Relaxed structures from a DFT study of the gas-phase ligand exchange Co(tmeda)Cl2 + BH3 → CoH(tmeda)Cl + BH2Cl; tmeda: tetramethylethylenediamine

They can include metastable forms and fragments. Learned potentials proposed many of the starting structures.

An intermediate (1 B, 6 C, 2 Cl, 1 Co, 19 H and 2 N atoms, quartet), relaxed in ωB97X-D3(BJ):
31
pbc="F F F"
Co -1.188 -0.234 0.13
C 1.06 -0.266 2.18
H 0.305 -0.302 2.973
H 1.224 -1.293 1.825
H 2.003 0.141 2.587
N 0.563 0.568 1.073
C 0.205 1.906 1.581
H 1.076 2.376 2.075
H -0.621 1.81 2.298
H -0.147 2.541 0.76
C 1.577 0.668 0
H 2.295 1.478 0.219
H 2.15 -0.269 -0.015
C 0.93 0.901 -1.359
H 1.712 0.989 -2.137
H 0.36 1.841 -1.349
N -0.021 -0.178 -1.691
C 0.667 -1.45 -1.964
H 1.379 -1.339 -2.803
H -0.08 -2.212 -2.222
H 1.204 -1.808 -1.077
C -0.831 0.197 -2.862
H -1.574 -0.589 -3.053
H -0.192 0.315 -3.757
H -1.368 1.129 -2.651
Cl -1.286 -2.529 0.511
Cl -2.614 1.431 -0.3
B -2.111 -1.603 2.082
H -3.28 -1.867 2.045
H -1.481 -1.962 3.043
H -1.916 -0.392 1.86
